Relaxed structures from a DFT study of As on Se's site at the coherent twin boundary on (111) in ZnSe (F-43m)

They can include metastable forms and reference structures, such as a clean host or a free molecule. Learned potentials proposed many of the starting structures, and made any amorphous part.

A guest at one site (AsSe119Zn120, charge -1), relaxed in r2SCAN:
240
Lattice="12.0207 -6.9402 0 0 13.8803 0 0 0 32.7394" pbc="T T T"
Zn 6.009 -3.47 0
Zn 8.013 0.001 0
Zn 10.019 3.471 0
Zn 0 6.938 0
Zn 4.007 6.938 0
Zn 8.015 6.941 0
Se 6.008 -3.468 2.445
Se 10.011 -3.466 2.433
Se 0.001 0.001 2.436
Se 4.006 0.001 2.436
Se 8.011 0.002 2.445
Se 2.004 3.469 2.436
Se 6.017 3.474 2.433
Se 10.02 3.472 2.445
Se 0 6.937 2.445
Se 4.007 6.937 2.445
Se 8.017 6.942 2.445
Se 2.004 10.403 2.433
Zn 8.013 -4.624 3.272
Zn 12.015 -4.623 3.268
Zn 6.004 -1.153 3.277
Zn 10.014 -1.158 3.272
Zn 4.014 2.317 3.268
Zn 8.015 2.317 3.272
Zn 2.004 5.776 3.277
Zn 6.014 5.783 3.272
Zn 10.024 5.787 3.277
Zn 0.003 9.251 3.272
Zn 4.005 9.251 3.272
Zn 2.004 12.716 3.268
Se 8.014 -4.625 5.715
Se 2.004 -1.154 5.693
Se 6.003 -1.152 5.72
Se 10.016 -1.158 5.715
Se 0.003 2.312 5.693
Se 4.005 2.312 5.694
Se 8.014 2.315 5.715
Se 2.004 5.774 5.72
Se 6.012 5.783 5.715
Se 10.026 5.788 5.72
Se 0.002 9.252 5.715
Se 4.006 9.252 5.715
Zn 8.007 -2.309 6.543
Zn 10.018 1.157 6.541
Zn 8.021 4.631 6.543
Zn 2.004 8.088 6.543
Zn 6.011 8.097 6.541
Zn 10.032 -5.771 6.552
Zn 12.017 -2.333 6.552
Zn 2.003 1.157 6.638
Zn 5.996 1.17 6.552
Zn 4.011 4.608 6.552
Zn 0.019 11.573 6.552
Zn 3.989 11.573 6.552
Se 10.006 -5.769 9.003
Se 8.007 -2.309 8.999
Se 12.003 -2.311 9.003
As 2.004 1.156 9
Se 6.022 1.171 9.003
Se 10.018 1.156 8.997
Se 4.025 4.629 9.003
Se 8.021 4.631 8.998
Se 2.004 8.088 8.998
Se 6.011 8.097 8.997
Se 0.007 11.55 9.003
Se 4 11.55 9.003
Zn 8.013 -4.626 9.806
Zn 10.016 -1.156 9.806
Zn 2.003 -1.066 9.785
Zn 5.992 -1.146 9.791
Zn 0.079 2.268 9.785
Zn 3.929 2.267 9.784
Zn 8.015 2.314 9.806
Zn 2.004 5.762 9.791
Zn 6.012 5.784 9.806
Zn 10.036 5.794 9.791
Zn 0 9.252 9.806
Zn 4.007 9.252 9.806
Se 8.01 -4.621 12.27
Se 12.006 -4.618 12.277
Se 6.002 -1.152 12.261
Se 10.011 -1.156 12.27
Se 4.022 2.322 12.277
Se 8.018 2.319 12.269
Se 2.004 5.774 12.261
Se 6.017 5.784 12.269
Se 10.026 5.788 12.261
Se 0.003 9.247 12.27
Se 4.004 9.247 12.27
Se 2.004 12.706 12.277
Zn 6.004 -3.464 13.07
Zn 10.019 -3.471 13.084
Zn 0.016 0.009 13.068
Zn 3.991 0.009 13.068
Zn 8.006 0.002 13.07
Zn 2.004 3.451 13.068
Zn 6.009 3.469 13.084
Zn 10.024 3.476 13.07
Zn 0.002 6.932 13.069
Zn 4.005 6.932 13.069
Zn 8.022 6.942 13.069
Zn 2.004 10.412 13.084
Se 6.007 -3.469 15.537
Se 10.011 -3.467 15.55
Se 0 0 15.541
Se 4.007 0 15.541
Se 8.011 0.002 15.537
Se 2.004 3.47 15.541
Se 6.017 3.474 15.55
Se 10.02 3.471 15.537
Se 0 6.936 15.537
Se 4.007 6.936 15.537
Se 8.017 6.942 15.537
Se 2.003 10.403 15.55
Zn 10.02 -5.783 16.349
Zn 4.004 -2.311 16.349
Zn 2.004 1.157 16.348
Zn 6.007 1.157 16.349
Zn 10.017 1.156 16.343
Zn 0.001 4.623 16.349
Zn 4.006 4.623 16.349
Zn 6.01 8.097 16.343
Zn 0.002 11.569 16.349
Zn 8.008 -2.31 16.351
Zn 8.02 4.63 16.351
Zn 2.003 8.09 16.351
Se 10.017 -5.783 18.813
Se 4.007 -2.314 18.813
Se 8.011 -2.312 18.814
Se 2.003 1.156 18.813
Se 6.011 1.157 18.813
Se 10.017 1.157 18.808
Se 0 4.627 18.813
Se 4.007 4.627 18.813
Se 8.017 4.628 18.814
Se 2.003 8.093 18.814
Se 6.01 8.097 18.808
Se 0 11.566 18.813
Zn 8.013 -4.627 19.622
Zn 2.003 -1.157 19.624
Zn 6.008 -1.156 19.626
Zn 10.017 -1.156 19.622
Zn 0 2.313 19.624
Zn 4.007 2.313 19.624
Zn 8.015 2.313 19.622
Zn 2.003 5.781 19.626
Zn 6.011 5.784 19.622
Zn 10.019 5.784 19.626
Zn 0 9.252 19.622
Zn 4.007 9.252 19.622
Se 8.013 -4.627 22.082
Se 2.003 -1.157 22.083
Se 6.01 -1.157 22.085
Se 10.017 -1.157 22.082
Se 0 2.313 22.083
Se 4.007 2.313 22.083
Se 8.014 2.313 22.082
Se 2.003 5.783 22.085
Se 6.011 5.784 22.082
Se 10.018 5.784 22.085
Se 0 9.253 22.082
Se 4.007 9.253 22.082
Zn 6.01 -3.471 22.904
Zn 10.017 -3.47 22.904
Zn 0.001 0 22.905
Zn 4.006 0 22.905
Zn 8.014 0 22.904
Zn 2.003 3.469 22.905
Zn 6.011 3.47 22.904
Zn 10.018 3.469 22.904
Zn -0.001 6.94 22.904
Zn 4.007 6.94 22.904
Zn 8.014 6.94 22.904
Zn 2.003 10.409 22.904
Se 6.01 -3.471 25.365
Se 10.017 -3.47 25.365
Se 0 0 25.365
Se 4.007 0 25.365
Se 8.014 0 25.365
Se 2.003 3.469 25.365
Se 6.011 3.47 25.365
Se 10.018 3.47 25.365
Se 0 6.94 25.365
Se 4.007 6.94 25.365
Se 8.014 6.94 25.365
Se 2.003 10.409 25.365
Zn 8.013 -4.627 26.188
Zn 2.004 -1.157 26.187
Zn 6.01 -1.157 26.186
Zn 10.017 -1.157 26.187
Zn 0 2.313 26.187
Zn 4.007 2.313 26.187
Zn 8.014 2.313 26.187
Zn 2.003 5.783 26.186
Zn 6.011 5.784 26.188
Zn 10.018 5.783 26.186
Zn 0 9.253 26.187
Zn 4.007 9.253 26.187
Se 8.013 -4.627 28.638
Se 2.004 -1.157 28.637
Se 6.009 -1.156 28.636
Se 10.016 -1.156 28.638
Se 0 2.313 28.637
Se 4.007 2.313 28.637
Se 8.015 2.314 28.638
Se 2.003 5.782 28.636
Se 6.011 5.784 28.638
Se 10.018 5.784 28.636
Se 0 9.252 28.638
Se 4.007 9.252 28.638
Zn 10.017 -5.783 29.461
Zn 4.007 -2.314 29.461
Zn 8.012 -2.313 29.461
Zn 2.004 1.156 29.46
Zn 6.011 1.157 29.461
Zn 10.017 1.156 29.464
Zn 0 4.627 29.461
Zn 4.007 4.627 29.461
Zn 8.016 4.628 29.461
Zn 2.004 8.095 29.461
Zn 6.01 8.097 29.464
Zn 0 11.566 29.461
Se 10.017 -5.783 31.907
Se 4.007 -2.315 31.907
Se 8.01 -2.311 31.908
Se 2.004 1.156 31.907
Se 6.011 1.157 31.907
Se 10.017 1.156 31.912
Se -0.001 4.627 31.907
Se 4.008 4.627 31.907
Se 8.018 4.629 31.908
Se 2.004 8.092 31.908
Se 6.011 8.097 31.912
Se 0.001 11.566 31.907
Zn 10.014 -3.468 32.732
Zn 0 0 32.735
Zn 4.008 0 32.735
Zn 2.004 3.47 32.735
Zn 6.014 3.472 32.732
Zn 2.004 10.406 32.732

A guest at one site (AsSe119Zn120, charge -1), relaxed in r2SCAN:
240
Lattice="12.0207 -6.9402 0 0 13.8803 0 0 0 32.7394" pbc="T T T"
Zn 10.016 -3.467 0
Zn 0.006 0.003 0.006
Zn 4.007 -0.008 -0.002
Zn 8.008 0.003 0.006
Zn 12.018 -0.001 0
Zn 1.997 3.474 -0.002
Zn 6.018 3.474 -0.002
Zn 10.018 3.473 0
Zn 4.007 6.934 0.006
Zn 8.017 6.94 0.001
Zn 2.006 10.408 0
Zn 6.008 10.408 0.001
Se 10.017 -3.468 2.443
Se 0.007 0.004 2.448
Se 4.007 0.002 2.425
Se 8.007 0.004 2.449
Se 12.019 -0.001 2.444
Se 2.005 3.47 2.425
Se 6.009 3.469 2.425
Se 10.018 3.472 2.443
Se 4.007 6.932 2.449
Se 8.016 6.939 2.444
Se 2.005 10.409 2.444
Se 6.009 10.409 2.444
Zn 8.014 -4.627 3.262
Zn 2.021 -1.151 3.276
Zn 5.993 -1.151 3.276
Zn 10.01 -1.153 3.266
Zn 0.014 2.326 3.276
Zn 8 2.326 3.276
Zn 2 5.766 3.276
Zn 6.014 5.766 3.276
Zn 10.025 5.788 3.266
Zn 4.007 9.246 3.266
Zn 0 9.254 3.262
Zn 4.007 2.314 3.358
Se 8.014 -4.626 5.712
Se 12.009 -4.636 5.72
Se 6.025 -1.162 5.72
Se 10.022 -1.159 5.717
As 4.007 2.313 5.714
Se 8.026 2.304 5.72
Se 2.006 5.799 5.72
Se 6.008 5.799 5.72
Se 10.013 5.781 5.717
Se 0 9.254 5.712
Se 4.007 9.259 5.717
Se 1.989 12.718 5.72
Zn 10.017 -5.781 6.526
Zn 4.007 -2.295 6.517
Zn 8.013 -2.315 6.526
Zn 2.081 1.202 6.498
Zn 5.933 1.202 6.498
Zn 10.018 1.159 6.526
Zn 4.007 4.537 6.498
Zn 0.015 4.618 6.518
Zn 7.999 4.618 6.518
Zn 2.002 8.097 6.526
Zn 6.013 8.097 6.526
Zn 0.001 11.565 6.526
Se 4.007 -2.309 8.993
Se 8.016 -2.314 8.996
Se 1.993 1.151 9.001
Se 6.021 1.151 9
Se 10.019 1.156 8.996
Se 0.004 4.625 8.993
Se 4.007 4.639 9
Se 8.01 4.625 8.993
Se 12.019 4.626 8.996
Se 2.003 8.099 8.996
Se 6.011 8.099 8.996
Se 10.016 8.096 8.996
Zn 8.014 -4.627 9.805
Zn 10.023 -1.16 9.8
Zn 2.002 -1.147 9.805
Zn 6.012 -1.147 9.805
Zn 0.008 2.308 9.806
Zn 4.007 2.314 9.779
Zn 8.007 2.308 9.805
Zn 2.013 5.78 9.805
Zn 6.002 5.78 9.805
Zn 10.012 5.781 9.8
Zn 0 9.254 9.805
Zn 4.007 9.26 9.8
Se 8.014 -4.627 12.27
Se 12.018 -4.624 12.272
Se 6.01 -1.16 12.272
Se 10.016 -1.156 12.267
Se 4.007 2.314 12.261
Se 8.016 2.316 12.272
Se 2 5.785 12.272
Se 6.014 5.785 12.272
Se 10.019 5.784 12.267
Se 0 9.254 12.27
Se 4.007 9.252 12.267
Se 2.004 12.72 12.272
Zn 10.017 -3.468 13.078
Zn 0.002 0.001 13.075
Zn 4.007 0.005 13.074
Zn 8.012 0.001 13.075
Zn 12.019 0 13.078
Zn 2.008 3.468 13.074
Zn 6.006 3.468 13.074
Zn 10.018 3.472 13.078
Zn 4.007 6.938 13.075
Zn 8.016 6.94 13.078
Zn 2.005 10.409 13.078
Zn 6.009 10.409 13.078
Se 6.01 -3.471 15.542
Se 10.016 -3.469 15.542
Se 0 0 15.54
Se 4.007 0 15.539
Se 8.014 0 15.54
Se 2.004 3.47 15.539
Se 6.01 3.47 15.539
Se 10.018 3.471 15.542
Se -0.001 6.941 15.542
Se 4.007 6.94 15.54
Se 8.015 6.941 15.542
Se 2.004 10.409 15.542
Zn 10.019 -5.783 16.353
Zn 4.007 -2.313 16.352
Zn 8.013 -2.312 16.353
Zn 2.004 1.157 16.352
Zn 6.01 1.157 16.352
Zn 10.016 1.157 16.353
Zn 0.001 4.627 16.352
Zn 4.007 4.626 16.352
Zn 8.013 4.627 16.351
Zn 2.004 8.096 16.353
Zn 6.01 8.096 16.353
Zn 0.001 11.568 16.353
Se 10.018 -5.783 18.812
Se 4.007 -2.313 18.811
Se 8.014 -2.313 18.812
Se 2.003 1.157 18.811
Se 6.01 1.157 18.811
Se 10.017 1.157 18.812
Se 0 4.627 18.811
Se 4.007 4.627 18.811
Se 8.014 4.627 18.811
Se 2.004 8.097 18.812
Se 6.01 8.097 18.812
Se 0 11.567 18.812
Zn 8.014 -4.627 19.627
Zn 2.004 -1.156 19.627
Zn 6.01 -1.156 19.627
Zn 10.017 -1.157 19.627
Zn 0 2.314 19.627
Zn 4.007 2.313 19.627
Zn 8.014 2.314 19.627
Zn 2.003 5.783 19.627
Zn 6.01 5.783 19.627
Zn 10.017 5.783 19.627
Zn 0 9.254 19.627
Zn 4.007 9.254 19.627
Se 8.014 -4.627 22.082
Se 2.004 -1.157 22.082
Se 6.01 -1.157 22.082
Se 10.017 -1.157 22.082
Se 0 2.314 22.082
Se 4.007 2.313 22.082
Se 8.014 2.314 22.082
Se 2.003 5.783 22.082
Se 6.011 5.783 22.082
Se 10.017 5.783 22.082
Se 0 9.254 22.082
Se 4.007 9.254 22.082
Zn 6.01 -3.47 22.908
Zn 10.017 -3.47 22.908
Zn 0 0 22.907
Zn 4.007 0 22.908
Zn 8.014 0 22.907
Zn 2.003 3.47 22.908
Zn 6.01 3.47 22.908
Zn 10.018 3.47 22.908
Zn 0 6.941 22.908
Zn 4.007 6.94 22.907
Zn 8.014 6.94 22.908
Zn 2.003 10.41 22.908
Se 6.01 -3.471 25.365
Se 10.017 -3.47 25.365
Se 0.001 0.001 25.363
Se 4.007 0 25.364
Se 8.013 0.001 25.363
Se 2.003 3.47 25.364
Se 6.011 3.47 25.364
Se 10.018 3.47 25.365
Se -0.001 6.941 25.365
Se 4.007 6.939 25.363
Se 8.015 6.941 25.365
Se 2.003 10.409 25.365
Zn 8.014 -4.627 26.193
Zn 2.004 -1.157 26.19
Zn 6.01 -1.157 26.19
Zn 10.016 -1.156 26.19
Zn 0 2.314 26.19
Zn 4.007 2.313 26.191
Zn 8.014 2.314 26.19
Zn 2.003 5.784 26.19
Zn 6.011 5.784 26.19
Zn 10.019 5.785 26.19
Zn 0 9.254 26.193
Zn 4.007 9.252 26.19
Se 8.014 -4.627 28.64
Se 2.004 -1.157 28.636
Se 6.01 -1.157 28.636
Se 10.014 -1.154 28.636
Se 0 2.314 28.636
Se 4.007 2.313 28.636
Se 8.014 2.314 28.636
Se 2.003 5.783 28.636
Se 6.011 5.783 28.636
Se 10.021 5.786 28.636
Se 4.007 9.249 28.636
Se 0 9.254 28.64
Zn 10.019 -5.782 29.468
Zn 8.012 -2.313 29.468
Zn 12.017 -2.311 29.46
Zn 2.003 1.157 29.465
Zn 6.011 1.157 29.465
Zn 10.016 1.158 29.468
Zn 4.007 4.627 29.465
Zn 8.018 4.629 29.46
Zn 2.003 8.095 29.468
Zn 6.011 8.095 29.468
Zn 0.002 11.568 29.468
Zn 4.007 11.563 29.46
Se 10.02 -5.782 31.912
Se 8.011 -2.312 31.912
Se 12.014 -2.31 31.901
Se 2.005 1.158 31.906
Se 6.009 1.158 31.906
Se 10.015 1.158 31.912
Se 4.007 4.625 31.906
Se 8.02 4.631 31.901
Se 2.004 8.094 31.912
Se 6.011 8.094 31.912
Se 0.003 11.569 31.912
Se 4.007 11.56 31.901

A guest at one site (AsSe119Zn120, charge -1), relaxed in r2SCAN:
240
Lattice="12.0207 -6.9402 0 0 13.8803 0 0 0 32.7394" pbc="T T T"
Se 10.016 -3.469 2.44
Se 0.001 0 2.441
Se 4.007 0 2.44
Se 8.013 0 2.441
Se 12.019 0 2.44
Se 2.004 3.47 2.44
Se 6.011 3.47 2.44
Se 10.019 3.471 2.44
Se 4.007 6.939 2.441
Se 8.016 6.941 2.44
Se 2.004 10.408 2.44
Se 6.01 10.408 2.44
Zn 8.014 -4.627 3.27
Zn 6.009 -1.159 3.267
Zn 10.017 -1.156 3.271
Zn -0.001 2.315 3.267
Zn 4.007 2.313 3.273
Zn 8.015 2.315 3.267
Zn 2.001 5.783 3.267
Zn 6.013 5.783 3.267
Zn 10.019 5.784 3.27
Zn 0 9.253 3.27
Zn 4.007 9.252 3.27
Zn 2.005 12.721 3.267
Se 8.014 -4.627 5.714
Se 12.018 -4.625 5.708
Se 6.01 -1.161 5.708
Se 10.018 -1.157 5.715
Se 4.007 2.313 5.711
Se 8.017 2.315 5.708
Se 2 5.785 5.708
Se 6.014 5.785 5.708
Se 10.017 5.783 5.715
Se 0 9.253 5.714
Se 4.007 9.253 5.715
Se 2.004 12.72 5.708
Zn 10.019 -5.783 6.549
Zn 8.013 -2.313 6.549
Zn 1.999 1.154 6.546
Zn 6.015 1.154 6.546
Zn 10.016 1.157 6.549
Zn 4.007 4.632 6.546
Zn 2.004 8.095 6.549
Zn 6.011 8.095 6.549
Zn 0.002 11.567 6.549
Zn 4.007 -2.312 6.553
Zn 0.002 4.626 6.553
Zn 8.013 4.626 6.553
Se 10.018 -5.785 8.997
Se 4.007 -2.306 9.001
Se 8.015 -2.313 8.997
Se 2.005 1.157 8.979
Se 6.01 1.157 8.979
Se 10.018 1.156 8.998
Se 0.007 4.623 9.001
Se 4.007 4.625 8.979
Se 8.008 4.623 9.001
Se 2.005 8.097 8.997
Se 6.01 8.097 8.997
Se 0 11.567 8.997
Zn 8.014 -4.627 9.819
Zn 10.024 -1.161 9.82
Zn 2.001 -1.139 9.832
Zn 6.014 -1.139 9.832
Zn 0.014 2.301 9.831
Zn 8.001 2.301 9.832
Zn 2.021 5.777 9.832
Zn 5.994 5.777 9.832
Zn 10.012 5.779 9.821
Zn 0.001 9.253 9.819
Zn 4.007 9.26 9.821
Zn 4.007 2.313 9.914
Se 8.014 -4.627 12.269
Se 12.01 -4.617 12.275
Se 6.007 -1.172 12.276
Se 10.013 -1.154 12.27
As 4.008 2.313 12.271
Se 8.026 2.324 12.276
Se 1.989 5.787 12.276
Se 6.025 5.788 12.276
Se 10.022 5.786 12.27
Se 4.007 9.248 12.27
Se 0 9.253 12.269
Se 2.007 12.708 12.276
Zn 4.007 0.09 13.05
Zn 2.081 3.424 13.05
Zn 5.933 3.425 13.05
Zn 6.011 -3.471 13.075
Zn 10.017 -3.471 13.075
Zn 0.016 0.008 13.065
Zn 7.999 0.009 13.066
Zn 10.018 3.469 13.076
Zn 0.001 6.94 13.075
Zn 4.007 6.922 13.065
Zn 8.014 6.94 13.075
Zn 2.003 10.41 13.076
Se 10.014 -3.465 15.54
Se 0.008 0.004 15.535
Se 4.007 -0.018 15.545
Se 8.007 0.004 15.535
Se 12.015 0 15.54
Se 1.989 3.479 15.545
Se 6.026 3.479 15.545
Se 10.021 3.475 15.541
Se 4.007 6.931 15.535
Se 8.02 6.94 15.54
Se 2.007 10.404 15.54
Se 6.008 10.404 15.54
Zn 10.025 -5.782 16.342
Zn 8.008 -2.309 16.342
Zn 2.021 1.166 16.338
Zn 5.994 1.166 16.337
Zn 10.011 1.159 16.342
Zn 4.007 4.607 16.337
Zn 2.005 8.089 16.341
Zn 6.009 8.089 16.341
Zn 0.006 11.572 16.342
Zn 4.007 -2.311 16.355
Zn 0.003 4.625 16.355
Zn 8.012 4.625 16.355
Se 10.02 -5.782 18.809
Se 8.011 -2.312 18.809
Se 12.015 -2.31 18.821
Se 2.004 1.156 18.811
Se 6.011 1.156 18.811
Se 10.015 1.158 18.809
Se 4.007 4.626 18.811
Se 8.02 4.63 18.821
Se 2.003 8.093 18.809
Se 6.011 8.093 18.809
Se 0.003 11.568 18.809
Se 4.007 11.559 18.821
Zn 8.014 -4.627 19.615
Zn 2.006 -1.154 19.62
Zn 6.008 -1.154 19.62
Zn 10.012 -1.154 19.622
Zn 0.004 2.314 19.62
Zn 4.007 2.313 19.619
Zn 8.011 2.314 19.62
Zn 2.005 5.78 19.62
Zn 6.01 5.78 19.62
Zn 10.023 5.786 19.622
Zn 4.007 9.247 19.622
Zn 0 9.253 19.615
Se 8.014 -4.627 22.08
Se 2.004 -1.157 22.084
Se 6.01 -1.157 22.084
Se 10.015 -1.156 22.085
Se 0 2.313 22.084
Se 4.007 2.313 22.083
Se 8.014 2.313 22.084
Se 2.003 5.783 22.084
Se 6.011 5.783 22.084
Se 10.02 5.785 22.085
Se 0 9.253 22.08
Se 4.007 9.25 22.085
Zn 6.011 -3.471 22.899
Zn 10.017 -3.47 22.899
Zn 0.002 0.001 22.902
Zn 4.007 0 22.9
Zn 8.012 0.001 22.902
Zn 2.004 3.47 22.9
Zn 6.01 3.469 22.9
Zn 10.018 3.47 22.899
Zn 0 6.94 22.899
Zn 4.007 6.937 22.902
Zn 8.014 6.94 22.899
Zn 2.004 10.409 22.899
Se 6.011 -3.471 25.365
Se 10.017 -3.47 25.365
Se 0.001 0 25.367
Se 4.007 0 25.366
Se 8.013 0 25.367
Se 2.004 3.47 25.366
Se 6.011 3.47 25.366
Se 10.018 3.47 25.365
Se 0 6.94 25.365
Se 4.007 6.939 25.367
Se 8.014 6.94 25.365
Se 2.004 10.409 25.365
Zn 8.014 -4.627 26.183
Zn 2.004 -1.158 26.183
Zn 6.01 -1.158 26.183
Zn 10.017 -1.157 26.183
Zn 0 2.314 26.183
Zn 4.007 2.313 26.183
Zn 8.014 2.314 26.183
Zn 2.003 5.783 26.183
Zn 6.011 5.783 26.183
Zn 10.018 5.783 26.183
Zn 0 9.253 26.183
Zn 4.007 9.253 26.183
Se 8.014 -4.627 28.637
Se 2.004 -1.157 28.638
Se 6.01 -1.157 28.638
Se 10.017 -1.157 28.637
Se 0 2.313 28.638
Se 4.007 2.313 28.638
Se 8.014 2.313 28.638
Se 2.003 5.783 28.637
Se 6.011 5.783 28.637
Se 10.018 5.783 28.637
Se 0 9.253 28.637
Se 4.007 9.253 28.637
Zn 10.018 -5.784 29.457
Zn 4.007 -2.314 29.458
Zn 8.014 -2.314 29.457
Zn 2.004 1.156 29.457
Zn 6.011 1.156 29.457
Zn 10.017 1.156 29.457
Zn 0 4.627 29.458
Zn 4.007 4.627 29.457
Zn 8.014 4.627 29.458
Zn 2.004 8.096 29.457
Zn 6.011 8.096 29.457
Zn 0 11.567 29.457
Se 10.018 -5.783 31.908
Se 4.007 -2.314 31.909
Se 8.013 -2.313 31.908
Se 2.004 1.156 31.908
Se 6.011 1.156 31.908
Se 10.017 1.157 31.908
Se 0 4.627 31.909
Se 4.007 4.627 31.908
Se 8.014 4.627 31.909
Se 2.004 8.096 31.908
Se 6.011 8.096 31.908
Se 0.001 11.567 31.908
Zn 6.01 -3.472 32.733
Zn 10.017 -3.47 32.732
Zn 0 0 32.734
Zn 4.007 0 32.733
Zn 8.014 0 32.734
Zn 2.004 3.47 32.733
Zn 6.011 3.47 32.733
Zn 10.018 3.47 32.733
Zn -0.001 6.94 32.732
Zn 4.007 6.94 32.734
Zn 8.015 6.94 32.732
Zn 2.004 10.409 32.732
